Relaxed structures: HgIn4Sb4Se

In HgIn4Sb4Se, a fraction x of the Hg atoms was replaced by Zn. Every composition used one cell of 20 atoms with 2 of these sites, and the atoms and the lattice relaxed.

HgIn4Sb4Se (Cm), relaxed in PBEsol (VASP):
{"group": "Cm", "cell": {"a": 7.888, "b": 4.619, "c": 18.64, "beta": 97.59}, "sites": [["Hg", "2a", 0.4978, 0.5, 0.9967], ["In", "2a", 0.1032, 0.5, 0.8074], ["In", "2a", 0.2022, 0, 0.6045], ["In", "2a", 0.3006, 0.5, 0.4002], ["In", "2a", 0.3993, 0, 0.1957], ["Sb", "2a", 0.0482, 0, 0.1452], ["Sb", "2a", 0.2522, 0, 0.7571], ["Sb", "2a", 0.3508, 0.5, 0.5529], ["Sb", "2a", 0.4492, 0, 0.3487], ["Se", "2a", 0.1488, 0.5, 0.9488]]}

ZnIn4Sb4Se (Cm), relaxed in PBEsol (VASP):
{"group": "Cm", "cell": {"a": 7.783, "b": 4.571, "c": 18.407, "beta": 97.63}, "sites": [["In", "2a", 0.1015, 0.5, 0.8103], ["In", "2a", 0.1994, 0, 0.6016], ["In", "2a", 0.2964, 0.5, 0.393], ["In", "2a", 0.3938, 0, 0.1855], ["Sb", "2a", 0.0527, 0.5, 0.6557], ["Sb", "2a", 0.1493, 0, 0.447], ["Sb", "2a", 0.2462, 0.5, 0.2385], ["Sb", "2a", 0.4546, 0.5, 0.8639], ["Se", "2a", 0.348, 0, 0.0412], ["Zn", "2a", 0.0056, 0, 0.0061]]}
